Relaxed structures from a DFT study of a Ge dangling bond (backed by two Si and one Ge) near the interface of SiO2 on relaxed Si0.5Ge0.5(001)

They can include metastable forms and reference structures, such as a clean host or a free molecule. Learned potentials proposed many of the starting structures, and made any amorphous part.

A reaction's end (Ge47H5O73Si89, net moment 1 μB), relaxed in HSE06:
214
Lattice="11.1006 0 0 0 11.1006 0 0.0499 0.6202 30.3851" pbc="T T T"
O 10.426 5.558 0.153
O 10.943 0.359 0.35
O 5.371 9.183 0.424
Ge 6.642 1.158 0.533
Ge 1.683 7.321 0.503
O 3.539 10.956 0.466
Si 4.7 4.793 0.728
Si 0.956 1.469 0.795
Si 6.618 6.302 0.765
Si 9.925 10.268 0.826
Si 9.52 4.456 0.926
Si 5.851 8.305 1.724
Si 2.706 0.33 1.827
Ge 5.629 2.931 1.927
Si 2.853 5.744 1.898
Ge 0.107 8.566 1.946
Si 8.23 0.161 2.057
Ge 10.983 3.04 2.111
Si 8.194 5.65 2.345
Ge 4.231 7.192 3.24
Ge 4.119 1.597 3.299
Si 1.459 4.386 3.318
Si 6.977 9.743 3.31
Si 1.532 9.907 3.309
Ge 9.728 7.183 3.366
Ge 9.596 1.577 3.461
Si 6.931 4.166 3.561
Ge 5.528 11.184 4.644
Ge 0.034 0.131 4.7
Si 2.784 3 4.717
Ge 0.033 5.72 4.724
Ge 5.508 5.684 4.741
Si 2.857 8.543 4.704
Si 8.367 8.532 4.777
Si 8.325 2.922 4.931
Ge 1.427 1.571 6.099
Si 4.11 4.343 6.145
Ge 1.461 7.133 6.095
Ge 6.99 7.083 6.111
Si 4.158 9.889 6.121
Si 9.724 9.894 6.136
Ge 6.928 1.46 6.156
Si 9.732 4.354 6.159
Ge 0.032 2.976 7.521
Ge 5.544 2.958 7.503
Si 2.762 5.701 7.515
Si 8.345 5.693 7.519
Ge 0.037 8.531 7.511
Ge 5.58 8.53 7.493
Si 2.789 11.25 7.49
Si 8.343 11.213 7.53
Ge 4.133 1.555 8.905
Ge 9.699 1.551 8.896
Si 1.424 4.338 8.909
Si 6.985 4.317 8.885
Ge 4.149 7.113 8.875
Ge 9.697 7.114 8.899
Si 1.444 9.898 8.899
Si 6.982 9.874 8.908
Si 2.788 2.983 10.279
Si 8.345 2.967 10.276
Ge 5.562 5.69 10.255
Ge 11.096 5.676 10.285
Si 2.801 8.525 10.271
Si 8.321 8.521 10.28
Ge 0.028 11.249 10.295
Ge 5.58 11.255 10.292
Si 4.146 4.344 11.646
Ge 1.431 7.093 11.645
Si 9.681 9.879 11.64
Ge 1.443 1.592 11.691
Ge 6.994 1.586 11.704
Si 9.686 4.312 11.678
Ge 6.959 7.106 11.669
Si 4.169 9.881 11.655
Si 2.78 5.667 13.037
Si 8.308 5.669 13.03
Ge 11.06 8.477 12.989
Si 2.828 11.252 13.022
Ge 0.029 3.013 13.098
Ge 5.566 3.057 13.072
Ge 5.537 8.512 13.078
Si 8.377 11.253 13.058
Si 1.384 9.873 14.266
Ge 4.229 1.554 14.429
Ge 9.701 6.999 14.417
Si 7.033 9.853 14.399
Ge 9.724 1.581 14.477
Si 1.461 4.357 14.504
Si 6.929 4.449 14.507
Ge 4.074 7.085 14.457
Si 2.614 8.506 15.712
Si 8.294 3.013 15.787
Si 8.395 8.485 15.76
Ge 0.103 11.22 15.771
Ge 5.703 11.23 15.804
Ge 0.057 5.726 15.955
Ge 5.533 5.863 15.96
Si 2.677 2.991 16.063
Ge 3.769 10.205 16.863
Si 2.05 0.791 16.978
Si 10.203 9.419 16.95
Si 7.119 1.542 17.148
H 1.64 3.479 17.081
Si 0.827 7.749 17.082
Ge 9.762 4.149 17.331
Si 4.265 4.297 17.27
Si 6.971 7.345 17.258
O 10.685 2.729 17.917
O 8.304 0.87 18.075
O 7.668 6.231 18.208
O 6.39 8.472 18.311
H 3.968 9.814 18.32
Si 5.517 2.649 18.402
O 3.381 5.078 18.463
O 9.805 9.849 18.493
O 1.868 0.738 18.641
H 0.107 2.917 18.701
O 1.058 7.641 18.73
O 4.339 1.588 18.828
Si 8.791 5.48 19.085
Si 8.908 10.991 19.202
O 0.9 5.176 19.501
Si 2.91 1.552 19.571
Si 2.391 4.581 19.642
O 9.852 6.594 19.613
O 2.22 2.999 19.671
O 6.213 3.119 19.788
Si 0.35 6.671 19.812
Si 6.554 9.083 19.802
O 7.612 10.292 19.885
O 9.836 0.663 20.303
O 5.106 9.608 20.334
O 8.088 4.818 20.39
Si 6.667 4.207 20.871
O 5.52 5.339 20.946
O 7.042 7.941 20.859
O 3.186 1.02 21.055
O 2.936 5.009 21.09
O 3.892 7.413 21.114
O 0.689 7.101 21.326
Si 4.165 5.897 21.601
Si 4.318 8.903 21.569
Si 10.418 11.402 21.777
O 3.023 9.73 22.033
O 9.946 9.883 22.014
O 0.921 11.426 22.017
Si 2.515 11.26 22.232
O 6.834 3.446 22.272
Si 6.827 7.95 22.466
O 5.42 8.718 22.763
O 9.757 1.271 22.875
Si 0.524 6.87 22.912
O 6.827 6.447 23.035
O 4.174 5.802 23.212
O 8.002 8.692 23.233
O 10.993 5.432 23.276
Si 9.537 9.092 23.344
O 10.586 7.912 23.54
O 3.043 0.645 23.68
O 1.933 7.049 23.666
Si 6.511 3.034 23.794
O 5.122 2.235 23.915
Si 9.239 1.956 24.236
O 9.761 3.454 24.235
O 7.631 1.986 24.286
Si 3.181 6.329 24.378
Si 10.075 4.981 24.528
Si 7.122 5.905 24.534
Si 4.007 1.409 24.736
O 6.516 4.406 24.671
O 8.721 5.842 24.689
O 9.58 9.985 24.651
O 2.735 5.065 25.257
O 3.921 7.404 25.32
O 3.106 2.489 25.515
O 9.769 1.236 25.582
O 6.495 6.959 25.598
O 4.67 11.522 25.849
O 10.869 5.125 25.918
Si 10.131 10.797 25.887
O 0.634 10.617 26.024
Si 3.151 3.898 26.278
Si 5.172 7.572 26.331
O 5.246 9.13 26.769
O 4.584 4.18 26.96
Si 4.484 10.522 27.123
O 9.451 10.221 27.237
O 2.893 10.284 27.314
Si 1.42 10.896 27.415
O 2.129 3.85 27.499
Si 10.598 5.034 27.498
O 1.348 1.374 27.678
O 4.959 6.69 27.669
O 9.097 5.542 27.843
O 10.787 3.506 28.041
Si 5.145 5.145 28.123
O 0.562 6.025 28.219
Si 1.155 2.848 28.274
O 6.691 4.704 28.281
Si 10.146 9.684 28.593
O 0.605 10.158 28.6
O 5 11.132 28.55
O 10.204 8.09 28.752
Si 7.965 5.388 28.983
Si 0.157 7.037 29.417
O 4.401 4.988 29.549
H 7.412 2.296 29.68
O 7.437 6.783 29.661
O 1.553 2.82 29.83
O 9.323 10.306 29.828
O 8.577 4.436 30.159
Si 5.047 11.254 30.189
H 2.765 8.937 30.362
